Relaxed point defects in Ca4Tb3PrAl4Te16 (P1)

Each is one defect in a periodic cell, named by the atoms that it adds and removes. Nearby atoms may have rearranged, and its site needn't be the most stable one. Unless it was free, the lattice is the bulk crystal's, which may come from another functional.

One Te vacancy (Al8Ca8Pr2Tb6Te31, charge -2), relaxed in r2SCAN+rVV10:
55
Lattice="0.0445 8.9517 7.1615 -0.0471 -8.966 7.1607 15.3827 0.0038 -0.0354" pbc="T T T"
Te 10.167 0.207 1.693
Te 2.544 0.232 1.834
Te 14.278 2.319 1.832
Al 1.306 2.289 2.892
Pr 3.772 -2.214 3.434
Tb 7.648 -0.062 3.414
Ca 11.658 2.233 3.62
Al 14.042 -2.268 4.312
Te 8.88 -2.223 5.218
Te 8.88 2.226 5.239
Te 5.177 -4.341 5.33
Te 1.131 -2.298 5.332
Te 12.826 -0.176 5.299
Te 5.192 -0.088 5.306
Te 12.843 -4.37 5.371
Te 12.907 4.587 5.353
Te 1.182 6.661 5.375
Te 8.931 6.717 5.384
Te 1.319 -6.663 5.476
Te 1.424 2.293 5.481
Al 6.244 6.352 5.868
Al 6.452 -2.216 6.286
Ca 15.309 -8.941 7.139
Ca 3.962 -6.657 7.144
Ca 15.374 0.002 7.125
Tb 15.372 4.47 7.149
Tb 15.344 -4.462 7.154
Ca 11.372 -2.225 7.199
Ca 4.008 2.104 7.205
Ca 11.443 6.709 7.225
Al 8.909 -6.632 7.883
Al 8.993 2.186 7.865
Te 6.402 6.665 8.825
Te 6.384 -2.255 8.943
Te 14.045 -2.259 8.867
Te 10.137 0.097 8.946
Te 6.575 2.207 8.935
Te 2.569 4.297 8.918
Te 10.221 4.279 8.887
Te 14.106 6.68 8.882
Te 6.486 -6.624 8.993
Te 2.51 -4.58 9.02
Te 10.112 -4.562 8.962
Te 14.289 2.28 8.987
Te 2.549 0.115 9.071
Al 1.319 2.234 10.053
Tb 7.688 4.528 10.626
Tb 7.621 -4.331 10.793
Pr 3.89 -2.241 10.841
Tb 7.617 -0.125 10.822
Ca 11.683 2.178 10.786
Al 14.063 -2.271 11.462
Te 8.933 2.258 12.423
Te 12.832 -0.202 12.476
Te 5.198 -0.059 12.635

One Te vacancy (Al8Ca8Pr2Tb6Te31, charge -1, atomic moments summing to 0.4 μB), relaxed in r2SCAN+rVV10:
55
Lattice="0.0445 8.9517 7.1615 -0.0471 -8.966 7.1607 15.3827 0.0038 -0.0354" pbc="T T T"
Ca 15.35 0.03 -0.011
Te 10.171 0.193 1.701
Te 2.563 0.244 1.837
Te 14.283 2.322 1.835
Al 1.308 2.297 2.895
Pr 3.698 -2.22 3.43
Tb 7.663 -0.05 3.414
Ca 11.685 2.225 3.624
Al 14.032 -2.27 4.303
Te 8.889 2.219 5.243
Te 5.179 -4.324 5.338
Te 1.119 -2.298 5.337
Te 8.85 -2.223 5.25
Te 12.817 -0.181 5.294
Te 5.201 -0.124 5.311
Te 12.843 -4.37 5.372
Te 12.904 4.584 5.356
Te 1.16 6.665 5.383
Te 1.317 -6.669 5.479
Te 1.419 2.291 5.481
Al 6.248 6.36 5.959
Al 6.44 -2.227 6.325
Ca 3.962 -6.666 7.118
Ca 15.356 0.004 7.118
Tb 15.339 -4.466 7.157
Ca 11.388 -2.227 7.19
Ca 3.989 2.075 7.192
Tb 15.368 4.462 7.153
Ca 11.448 6.708 7.207
Al 8.919 -6.653 7.886
Al 9 2.207 7.866
Te 6.393 6.662 8.825
Te 10.126 -4.578 8.95
Te 14.043 -2.261 8.866
Te 10.152 0.116 8.926
Te 6.569 2.227 8.92
Te 2.583 4.277 8.918
Te 10.223 4.293 8.892
Te 14.105 6.676 8.876
Te 6.491 -6.632 8.985
Te 2.523 -4.584 9.01
Te 6.375 -2.242 8.976
Te 14.293 2.277 8.985
Te 2.533 0.105 9.068
Al 1.312 2.231 10.061
Tb 7.704 4.518 10.63
Tb 7.677 -4.374 10.769
Pr 3.804 -2.231 10.84
Tb 7.676 -0.036 10.789
Ca 11.713 2.188 10.786
Al 14.041 -2.271 11.457
Te 8.963 2.283 12.428
Te 8.856 -2.228 12.517
Te 12.827 -0.2 12.477
Te 5.227 -0.075 12.594

Te in place of one Ca atom (Al8Ca7Pr2Tb6Te33, charge -2), relaxed in r2SCAN+rVV10:
56
Lattice="0.0445 8.9517 7.1615 -0.0471 -8.966 7.1607 15.3827 0.0038 -0.0354" pbc="T T T"
Ca 15.343 0.104 0.078
Te 9.351 0.034 0.736
Te 14.318 -2.311 1.833
Te 6.297 -2.149 1.815
Te 2.633 0.3 1.838
Te 6.469 2.315 1.845
Te 14.228 2.295 2.007
Te 11.098 -0.174 2.94
Al 1.28 2.314 2.891
Pr 3.548 -2.149 3.533
Tb 8.061 0.021 3.482
Tb 7.813 4.419 3.526
Al 14.1 -2.319 4.423
Te 5.153 -4.275 5.342
Te 5.327 -0.081 5.278
Te 9.118 2.305 5.272
Te 12.861 -4.426 5.403
Te 8.791 -2.28 5.407
Te 12.901 -0.235 5.415
Te 12.838 4.637 5.402
Te 5.258 4.673 5.376
Te 1.133 6.743 5.425
Te 1.311 -6.65 5.496
Te 1.158 -2.378 5.536
Te 1.399 2.268 5.479
Al 6.382 -2.196 6.389
Al 6.562 6.733 6.353
Ca 4.051 2.245 7.041
Ca 3.974 -6.639 7.08
Tb 15.322 4.467 7.084
Ca 0.044 -0.002 7.237
Tb 15.246 -4.57 7.319
Ca 11.404 -2.307 7.251
Ca 11.643 6.826 7.448
Al 8.747 -6.402 7.732
Al 8.958 2.289 7.833
Te 10.229 -4.71 8.936
Te 10.169 0.18 8.873
Te 6.533 2.273 8.932
Te 2.608 4.35 8.917
Te 10.192 4.372 8.88
Te 2.525 -4.578 8.985
Te 6.346 -2.227 9.011
Te 14.048 -2.236 8.956
Te 2.63 0.271 9.04
Te 14.315 2.298 8.993
Al 1.336 2.336 10.071
Tb 7.693 4.593 10.589
Pr 3.607 -2.178 10.741
Tb 7.734 0.025 10.67
Ca 11.717 2.235 10.751
Al 13.964 -2.241 11.568
Te 8.909 2.418 12.277
Te 8.888 -2.299 12.369
Te 12.82 -0.101 12.545
Te 5.272 -0.105 12.56

Ca in place of one Te atom (Al8Ca9Pr2Tb6Te31, charge -2), relaxed in r2SCAN+rVV10:
56
Lattice="0.0445 8.9517 7.1615 -0.0471 -8.966 7.1607 15.3827 0.0038 -0.0354" pbc="T T T"
Ca 15.381 0.025 0.007
Te 10.173 0.17 1.742
Te 14.08 -2.228 1.751
Te 2.592 0.313 1.962
Al 1.096 2.338 2.891
Tb 7.653 -4.295 3.473
Tb 7.607 -0.138 3.46
Pr 3.964 -2.209 3.555
Ca 11.586 2.261 3.672
Ca 4.229 2.441 3.709
Al 14.071 -2.225 4.343
Te 8.814 2.246 5.214
Te 8.965 -2.186 5.264
Te 12.846 -0.149 5.338
Te 5.225 -4.432 5.361
Te 12.824 -4.328 5.359
Te 1.173 -2.272 5.351
Te 12.966 4.585 5.379
Te 1.235 6.679 5.418
Te 1.249 -6.655 5.509
Te 5.204 0.042 5.46
Te 1.453 2.322 5.496
Al 6.331 6.508 5.897
Al 6.482 -2.242 6.133
Ca 3.919 -6.676 7.054
Tb 15.302 -4.417 7.107
Ca 0.009 -0.009 7.205
Ca 11.459 6.729 7.206
Ca 11.399 -2.228 7.271
Tb 0.03 4.521 7.251
Ca 3.981 2.148 7.473
Al 9.021 -6.677 7.839
Al 9.009 2.245 7.831
Te 6.394 6.69 8.736
Te 6.384 -2.186 8.849
Te 6.532 -6.678 8.877
Te 14.107 -6.637 8.938
Te 14.071 -2.268 8.911
Te 10.17 0.15 8.903
Te 10.243 4.321 8.884
Te 2.439 -4.572 9.024
Te 10.046 -4.568 8.98
Te 6.635 2.281 8.978
Te 14.295 2.297 8.976
Te 2.53 4.352 9.066
Te 2.503 0.055 9.155
Al 1.306 2.205 10.083
Tb 7.457 -4.301 10.811
Tb 7.664 -0.093 10.77
Ca 11.696 2.196 10.769
Pr 4.027 -2.367 10.93
Al 14.11 -2.262 11.507
Te 8.971 2.293 12.391
Te 8.956 -2.238 12.462
Te 12.878 -0.178 12.484
Te 5.233 0.072 12.529

Ca in place of one Te atom (Al8Ca9Pr2Tb6Te31, charge -1, atomic moments summing to 0.4 μB), relaxed in r2SCAN+rVV10:
56
Lattice="0.0445 8.9517 7.1615 -0.0471 -8.966 7.1607 15.3827 0.0038 -0.0354" pbc="T T T"
Te 10.209 0.22 1.704
Te 2.576 0.339 1.865
Al 1.093 2.339 2.859
Pr 3.786 -2.215 3.443
Tb 7.69 -0.028 3.399
Ca 11.598 2.275 3.681
Ca 4.216 2.371 3.653
Tb 7.536 4.66 3.716
Al 14.038 -2.227 4.326
Te 8.917 -2.149 5.219
Te 5.231 -4.263 5.335
Te 1.141 -2.277 5.331
Te 12.844 -0.138 5.325
Te 8.823 2.253 5.251
Te 12.82 -4.334 5.355
Te 5.212 -0.055 5.356
Te 12.969 4.577 5.371
Te 1.201 6.686 5.416
Te 8.987 6.733 5.381
Te 1.254 -6.642 5.483
Te 1.509 2.319 5.46
Al 6.321 6.475 5.962
Al 6.539 -2.204 6.364
Ca 3.948 -6.599 6.971
Ca 15.291 -8.922 7.128
Tb 15.29 -4.424 7.108
Ca 11.382 -2.214 7.234
Ca 0.009 -0.009 7.185
Tb 0.022 4.52 7.234
Ca 11.481 6.717 7.213
Ca 3.997 1.989 7.477
Al 9.047 -6.606 7.856
Al 9.015 2.208 7.869
Te 6.405 6.723 8.841
Te 6.535 -6.618 8.859
Te 14.099 -6.629 8.932
Te 14.062 -2.263 8.883
Te 10.162 0.122 8.942
Te 14.29 2.291 8.945
Te 10.255 4.304 8.87
Te 14.138 6.722 8.898
Te 2.472 -4.583 9.009
Te 10.056 -4.516 9.02
Te 6.389 -2.187 9.013
Te 6.624 2.256 8.99
Te 2.571 4.269 8.987
Te 2.479 -0.002 9.181
Al 1.29 2.177 10.064
Tb 7.748 4.593 10.621
Ca 11.716 2.194 10.762
Tb 7.681 -0.078 10.854
Pr 3.99 -2.391 11.002
Al 14.088 -2.264 11.477
Te 8.993 2.323 12.416
Te 12.844 -0.193 12.462
Te 5.231 0.017 12.601

Tb in place of one Te atom (Al8Ca8Pr2Tb7Te31, charge -3), relaxed in r2SCAN+rVV10:
56
Lattice="0.0445 8.9517 7.1615 -0.0471 -8.966 7.1607 15.3827 0.0038 -0.0354" pbc="T T T"
Ca 0.043 0.002 0.011
Te 10.155 0.16 1.697
Te 2.559 0.078 1.855
Te 14.349 2.284 1.877
Al 1.364 2.12 2.942
Tb 7.604 -0.167 3.521
Tb 7.582 -4.248 3.556
Ca 11.655 2.208 3.582
Pr 4.057 -2.143 3.714
Al 14.13 -2.294 4.33
Te 5.178 0.433 5.23
Te 8.912 2.289 5.187
Tb 3.685 4.288 5.178
Te 9.061 -2.198 5.258
Te 12.821 -0.232 5.273
Te 8.762 6.666 5.34
Te 5.175 -4.527 5.425
Te 12.981 -4.399 5.44
Te 1.198 -2.261 5.412
Te 12.938 4.545 5.386
Te 1.367 6.575 5.395
Te 1.35 -6.615 5.501
Te 1.374 2.18 5.575
Al 6.434 -2.121 5.858
Al 5.98 6.462 5.933
Ca 3.974 -6.806 7.181
Ca 11.436 -2.278 7.246
Ca 15.229 -0.019 7.197
Tb 15.402 4.493 7.188
Ca 11.391 6.718 7.157
Tb 0.102 -4.47 7.281
Ca 3.969 1.744 7.597
Al 8.927 -6.696 7.829
Al 9.061 2.307 7.802
Te 6.474 -2.141 8.661
Te 6.381 6.695 8.721
Te 10.282 0.211 8.85
Te 6.531 -6.714 8.942
Te 10.118 -4.613 8.915
Te 14.068 -2.347 8.947
Te 6.679 2.337 8.926
Te 2.706 4.345 8.856
Te 10.226 4.375 8.934
Te 14.113 6.697 8.882
Te 14.262 2.38 9.007
Te 2.643 -4.712 9.209
Te 2.175 0.042 9.253
Al 1.304 2.374 10.054
Tb 7.516 -4.323 10.637
Tb 7.762 -0.045 10.649
Pr 4.01 -2.08 10.667
Ca 11.708 2.256 10.813
Al 14.143 -2.341 11.536
Te 5.363 0.125 12.442
Te 8.992 2.3 12.375
Te 12.919 -0.225 12.456

Tb in place of one Te atom (Al8Ca8Pr2Tb7Te31, charge -2, atomic moments summing to 0.7 μB), loosely relaxed in r2SCAN+rVV10:
56
Lattice="0.0445 8.9517 7.1615 -0.0471 -8.966 7.1607 15.3827 0.0038 -0.0354" pbc="T T T"
Te 10.17 0.154 1.69
Te 2.557 0.088 1.855
Te 14.349 2.305 1.855
Al 1.344 2.112 2.95
Tb 7.631 -0.151 3.513
Tb 7.609 -4.29 3.557
Ca 11.658 2.207 3.575
Pr 4.039 -2.123 3.729
Al 14.128 -2.284 4.323
Te 5.197 0.483 5.196
Te 8.919 2.295 5.184
Te 9.044 -2.206 5.25
Te 12.807 -0.227 5.255
Tb 3.622 4.302 5.295
Te 8.756 6.636 5.349
Te 5.189 -4.524 5.413
Te 12.987 -4.394 5.429
Te 1.196 -2.239 5.415
Te 12.944 4.544 5.377
Te 1.344 6.594 5.385
Te 1.375 -6.605 5.482
Te 1.367 2.172 5.574
Al 6.429 -2.101 5.872
Al 6.013 6.391 5.964
Ca -0.013 -8.946 7.172
Ca 3.993 -6.793 7.195
Ca 11.43 -2.273 7.232
Ca 15.185 -0.005 7.186
Tb 15.38 4.518 7.195
Ca 11.39 6.713 7.151
Tb 0.09 -4.457 7.258
Ca 3.983 1.659 7.633
Al 8.948 -6.704 7.827
Al 9.068 2.293 7.798
Te 6.456 -2.133 8.651
Te 2.75 4.353 8.785
Te 6.379 6.682 8.772
Te 6.551 -6.722 8.934
Te 10.123 -4.607 8.909
Te 14.066 -2.344 8.928
Te 10.279 0.199 8.855
Te 6.679 2.317 8.924
Te 10.229 4.363 8.923
Te 14.111 6.714 8.879
Te 14.274 2.411 9.02
Te 2.654 -4.713 9.266
Te 2.118 0.041 9.254
Al 1.317 2.407 10.043
Tb 7.542 -4.34 10.615
Pr 4.008 -2.02 10.645
Tb 7.765 -0.067 10.661
Ca 11.707 2.248 10.813
Al 14.123 -2.34 11.51
Te 8.995 2.276 12.378
Te 12.921 -0.228 12.452
Te 5.363 0.066 12.494
